Relaxed structures: R-3c LaAlO3(10-14) on I-43d Sc4C3(110)

2 cells of LaAlO3(10-14) on 2 of Sc4C3(110), with [20-2-1] along [001]; the film is strained by −4.8% and −4.9% in the plane and +2.7% along its normal. The learned potential PET-MAD placed the film on the substrate, for up to three pairs of terminations. DFT then relaxed up to 6 Å on each side of the interface, with the rest of the substrate held and the rest of the film rigid, and the same atoms of each slab alone.

The interface (28 Al, 54 C, 28 La, 84 O and 72 Sc atoms), relaxed in r2SCAN+rVV10:
266
Lattice="4.1534 5.8738 0 -8.3068 5.8738 0 0 0 56" pbc="T T F"
Sc -2.844 3.033 6.51
Sc -4.921 8.907 6.51
Sc -5.584 5.035 6.87
Sc 0.646 5.035 6.87
C -0.816 3.442 6.992
C -2.892 9.315 6.992
C -5.887 7.149 7.649
C 0.343 7.149 7.649
C -3.681 4.554 8.045
C 2.549 4.554 8.045
Sc -8.104 6.019 8.288
Sc -1.874 6.019 8.288
Sc 1.414 2.843 8.876
Sc -0.663 8.717 8.876
Sc -1.598 3.063 8.977
Sc -3.675 8.937 8.977
Sc -4.972 6.176 9.43
Sc 1.259 6.176 9.43
C -6.831 4.885 9.758
C -0.601 4.885 9.758
C -0.565 1.365 10.073
C -2.642 7.239 10.073
C -5.715 8.434 10.814
C 0.515 8.434 10.814
Sc -2.888 4.703 10.981
Sc -4.965 10.576 10.981
Sc -7.077 6.736 11.422
Sc -0.847 6.736 11.422
Sc 0.237 3.838 11.492
Sc -1.839 9.712 11.492
Sc -1.868 1.763 11.964
Sc -3.945 7.637 11.964
C -4.673 5.507 12.089
C 1.558 5.507 12.089
C -1.557 4.405 12.725
C -3.634 10.279 12.725
C 0.519 1.836 13.361
C -1.557 7.709 13.361
Sc -3.945 3.232 13.486
Sc 2.285 3.232 13.486
Sc -5.817 5.874 13.997
Sc -2.702 5.874 13.997
Sc 0.413 5.874 13.997
Sc 3.528 5.874 13.997
Sc -0.83 3.232 14.508
Sc -2.906 9.106 14.508
C -2.596 1.836 14.633
C -4.673 7.709 14.633
C -4.673 4.405 15.269
C 1.558 4.405 15.269
C -7.788 5.507 15.905
C -1.558 5.507 15.905
Sc 1.247 1.763 16.03
Sc -0.83 7.637 16.03
Sc -2.906 3.816 16.54
Sc -3.945 6.753 16.54
Sc 2.285 6.753 16.54
Sc -4.983 9.689 16.54
Sc -6.022 4.7 17.051
Sc 0.208 4.7 17.051
C -0.519 2.57 17.176
C -2.596 8.444 17.176
C -5.711 7.342 17.812
C 0.519 7.342 17.812
C -3.634 4.772 18.448
C 2.596 4.772 18.448
Sc 0.209 0.295 18.573
Sc -1.868 6.169 18.573
Sc -1.664 2.937 19.084
Sc 1.451 2.937 19.084
Sc -3.741 8.811 19.084
Sc -0.625 8.811 19.084
Sc -4.983 6.169 19.595
Sc 1.247 6.169 19.595
C -6.749 4.772 19.72
C -0.519 4.772 19.72
C -0.519 1.468 20.356
C -2.596 7.342 20.356
C -3.634 2.57 20.991
C -5.711 8.444 20.991
Sc -2.906 4.7 21.116
Sc 3.324 4.7 21.116
Sc 0.208 3.816 21.627
Sc -7.06 6.753 21.627
Sc -0.83 6.753 21.627
Sc -1.868 9.689 21.627
Sc -1.868 1.763 22.138
Sc -3.945 7.637 22.138
C -4.673 5.507 22.263
C 1.558 5.507 22.263
C -1.557 4.405 22.899
C -3.634 10.279 22.899
C 0.519 1.836 23.535
C -1.557 7.709 23.535
Sc -3.955 3.208 23.678
Sc -6.008 9.096 23.691
Sc -2.703 5.931 24.148
Sc -5.815 5.836 24.221
Sc 0.454 5.89 24.231
Sc 3.558 5.9 24.187
Sc -0.833 3.241 24.618
Sc -2.897 9.137 24.68
C -2.588 1.854 24.946
C -4.698 7.714 24.904
C -4.777 4.263 25.444
C 1.557 4.338 25.529
C -7.59 5.459 25.852
C -1.477 5.519 25.934
Sc -6.986 7.638 26.211
Sc -0.779 7.64 26.297
Sc -2.853 3.962 26.569
Sc -4.884 9.806 26.76
Sc -4.09 6.825 26.901
Sc 2.409 6.758 26.98
Sc 0.122 4.698 27.169
Sc -5.993 4.603 27.322
C -2.646 8.378 27.596
C -0.892 2.746 27.828
C 0.405 6.768 28.146
C -5.787 7.644 28.093
C -3.714 4.827 28.394
C 3.574 5.264 28.648
Sc -1.904 6.473 28.723
Sc 0.664 1.586 29.185
Sc -2.73 2.834 29.176
Sc -4.014 9.267 29.373
La 1.544 5.316 30.124
La -4.73 5.447 30.532
O -2.577 6.4 30.64
O 1.024 3.087 30.688
O -2.497 9.991 30.664
O 1.748 7.485 30.804
O -2.817 3.89 31.524
O -6.897 6.672 31.451
O -4.801 9.571 31.468
O -0.502 6.654 31.945
Al -3.595 10.999 31.933
Al -1.78 5.345 32.049
Al -6.013 8.315 31.959
Al 0.561 8.079 32.114
La -0.639 2.312 32.187
La -2.628 8.181 32.196
O -4.799 7.464 33.122
O 3.558 5.974 33.165
O -0.775 4.394 33.299
O -0.618 8.903 33.283
O 1.47 2.974 33.428
O -2.669 5.986 33.435
O -2.776 10.391 33.399
O 1.497 7.634 33.521
Al 0.409 3.784 34.703
La -6.832 6.68 34.747
Al -3.772 6.706 34.681
La -0.588 6.688 34.736
Al 2.487 6.701 34.711
O -2.749 8.208 34.697
La -4.827 9.675 34.741
Al -1.659 9.671 34.697
O -0.55 2.248 34.764
La -2.744 3.823 34.808
O -4.779 5.245 34.819
O 1.407 5.274 34.756
O -4.82 7.459 36.047
O 1.456 3.089 36.117
O -0.669 4.482 36.084
O 3.522 5.929 36.061
O -2.697 6.041 36.116
O 1.495 7.473 36.136
O -0.653 8.868 36.08
O -2.691 10.393 36.107
La -0.634 2.315 37.472
O -2.758 3.816 37.479
Al -1.67 5.249 37.47
La 1.447 5.248 37.469
La -4.787 5.252 37.472
O -0.583 6.681 37.459
O -6.911 6.753 37.479
Al -5.823 8.185 37.47
La -2.707 8.185 37.469
Al 0.406 8.186 37.469
O -4.737 9.618 37.459
Al -3.747 11.123 37.469
O 1.45 3.106 38.808
O -2.704 6.043 38.808
O 1.492 7.463 38.804
O -2.662 10.4 38.804
O -0.682 4.497 38.873
O 3.518 5.918 38.877
O -4.835 7.434 38.873
O -0.636 8.855 38.877
O -0.587 2.271 40.199
La -2.711 3.774 40.21
Al 0.402 3.775 40.21
O -4.74 5.207 40.199
O 1.392 5.279 40.22
La -6.864 6.711 40.21
Al -3.751 6.712 40.21
La -0.638 6.715 40.213
Al 2.479 6.711 40.21
O -2.762 8.216 40.22
Al -1.674 9.648 40.21
La -4.792 9.652 40.213
O 1.488 3.052 41.544
O -2.666 5.989 41.544
O 1.446 7.506 41.548
O -2.708 10.443 41.548
O -0.64 4.444 41.618
O 3.468 5.96 41.614
O -4.793 7.381 41.618
O -0.686 8.896 41.614
O -0.591 6.67 42.94
O -4.744 9.607 42.94
La -0.642 2.304 42.954
O -2.766 3.805 42.961
La -4.795 5.241 42.954
Al -1.678 5.237 42.951
La 1.439 5.237 42.951
O -6.919 6.742 42.961
Al -5.831 8.174 42.951
La -2.715 8.174 42.951
Al 0.398 8.175 42.951
Al -3.755 11.112 42.951
O -0.616 4.459 44.267
O 3.457 5.967 44.268
O -4.769 7.396 44.267
O -0.696 8.904 44.268
O 1.488 3.044 44.362
O -2.665 5.981 44.362
O 1.423 7.479 44.359
O -2.731 10.416 44.359
O -0.613 2.285 45.677
La -2.714 3.772 45.654
Al 0.4 3.77 45.701
O -4.767 5.221 45.677
O 1.416 5.255 45.701
La -6.868 6.709 45.654
Al -3.753 6.707 45.701
La -0.638 6.708 45.659
Al 2.478 6.707 45.701
O -2.738 8.192 45.701
La -4.792 9.645 45.659
Al -1.675 9.644 45.701
O -0.729 4.543 46.892
O 3.591 5.909 46.893
O -4.883 7.48 46.892
O -0.562 8.846 46.893
O 1.406 3.07 47.23
O -2.748 6.007 47.23
O 1.49 7.432 47.232
O -2.663 10.369 47.232
Al -1.513 5.125 48.39
Al -5.666 8.062 48.39
Al 0.243 8.293 48.389
Al -3.91 11.23 48.389
La -0.634 2.306 48.506
La -4.787 5.243 48.506
La 1.442 5.244 48.496
La -2.711 8.181 48.496
O -2.719 3.779 48.605
O -6.873 6.716 48.605
O -0.627 6.705 48.586
O -4.78 9.642 48.586
O -0.345 4.3 49.541
O 3.223 6.176 49.54
O -4.498 7.237 49.541
O -0.931 9.113 49.54

The strained slab of R-3c LaAlO3(10-14) alone (28 Al, 28 La and 84 O atoms), relaxed in r2SCAN+rVV10:
140
Lattice="4.1534 5.8738 0 -8.3068 5.8738 0 0 0 32" pbc="T T F"
O 1.168 3.272 6.654
O -2.984 6.208 6.653
O 1.728 7.291 6.653
O -2.424 10.227 6.653
O -2.712 3.814 7.631
O -0.624 6.743 7.61
O -6.865 6.751 7.63
O -4.777 9.68 7.609
La -0.63 2.341 7.678
La -4.782 5.278 7.678
La 1.447 5.279 7.667
La -2.705 8.215 7.667
Al -1.827 5.395 7.808
Al 0.57 8.101 7.808
Al -5.981 8.332 7.807
Al -3.583 11.037 7.807
O -0.587 4.511 8.949
O 3.471 6.03 8.948
O -4.74 7.448 8.948
O -0.682 8.967 8.949
O 1.543 3.037 9.306
O -2.611 5.974 9.306
O 1.37 7.546 9.306
O -2.783 10.483 9.305
O -0.606 2.328 10.491
La -2.705 3.812 10.524
Al 0.416 3.809 10.501
O -4.759 5.265 10.491
O 1.426 5.296 10.518
La -6.858 6.749 10.524
Al -3.738 6.746 10.501
La -0.628 6.749 10.53
Al 2.482 6.753 10.501
O -2.727 8.233 10.518
La -4.782 9.686 10.529
Al -1.671 9.69 10.501
O -0.68 4.54 11.833
O 3.545 5.975 11.834
O -4.834 7.477 11.833
O -0.609 8.912 11.834
O 1.426 3.125 11.939
O -2.728 6.062 11.939
O 1.509 7.491 11.938
O -2.644 10.428 11.938
O -0.578 6.715 13.248
O -4.731 9.652 13.248
La -0.629 2.348 13.262
O -2.752 3.85 13.268
La -4.782 5.285 13.262
Al -1.665 5.282 13.259
La 1.452 5.281 13.258
O -6.906 6.787 13.268
Al -5.818 8.219 13.259
La -2.701 8.218 13.258
Al 0.412 8.219 13.259
Al -3.742 11.156 13.259
O 1.455 3.139 14.597
O -2.698 6.076 14.597
O 1.497 7.497 14.593
O -2.656 10.434 14.593
O -0.676 4.53 14.662
O 3.523 5.951 14.666
O -4.83 7.467 14.662
O -0.63 8.888 14.666
O -0.582 2.304 15.989
La -2.705 3.807 15.999
Al 0.408 3.808 15.999
O -4.735 5.241 15.989
O 1.397 5.313 16.009
La -6.859 6.744 15.999
Al -3.746 6.745 15.999
La -0.633 6.748 16.003
Al 2.485 6.745 16
O -2.756 8.25 16.009
La -4.786 9.685 16.003
Al -1.669 9.682 16
O 1.493 3.086 17.334
O -2.66 6.023 17.334
O 1.451 7.539 17.337
O -2.702 10.476 17.337
O -0.634 4.477 17.407
O 3.473 5.993 17.403
O -4.788 7.414 17.407
O -0.68 8.93 17.403
La -0.637 2.337 18.743
O -2.76 3.839 18.75
La -4.79 5.274 18.743
Al -1.673 5.271 18.74
La 1.444 5.27 18.74
O -0.586 6.704 18.729
O -6.914 6.776 18.75
Al -5.826 8.208 18.74
La -2.709 8.207 18.74
Al 0.404 8.208 18.74
O -4.739 9.641 18.729
Al -3.749 11.145 18.74
O -0.61 4.492 20.056
O 3.463 6 20.057
O -4.764 7.429 20.056
O 1.428 7.513 20.148
O -0.691 8.937 20.057
O -2.725 10.45 20.148
O 1.494 3.078 20.151
O -2.66 6.014 20.151
La -2.709 3.805 21.443
La -6.862 6.742 21.443
La -0.633 6.742 21.448
La -4.786 9.679 21.448
O -0.608 2.318 21.466
Al 0.406 3.803 21.49
O -4.761 5.255 21.466
O 1.421 5.288 21.491
Al -3.748 6.74 21.49
Al 2.483 6.74 21.49
O -2.732 8.225 21.491
Al -1.67 9.677 21.49
O -0.724 4.576 22.682
O 3.597 5.942 22.682
O -4.877 7.513 22.682
O -0.557 8.879 22.682
O 1.411 3.104 23.02
O -2.742 6.04 23.02
O 1.496 7.465 23.021
O -2.658 10.402 23.021
Al -1.507 5.158 24.179
Al -5.661 8.095 24.179
Al 0.248 8.326 24.179
Al -3.905 11.263 24.179
La -0.628 2.339 24.295
La -4.782 5.276 24.295
La 1.448 5.277 24.285
La -2.706 8.214 24.285
O -2.714 3.812 24.395
O -6.867 6.749 24.395
O -0.622 6.738 24.375
O -4.775 9.675 24.375
O -0.339 4.333 25.331
O 3.228 6.209 25.329
O -4.493 7.27 25.331
O -0.925 9.146 25.329
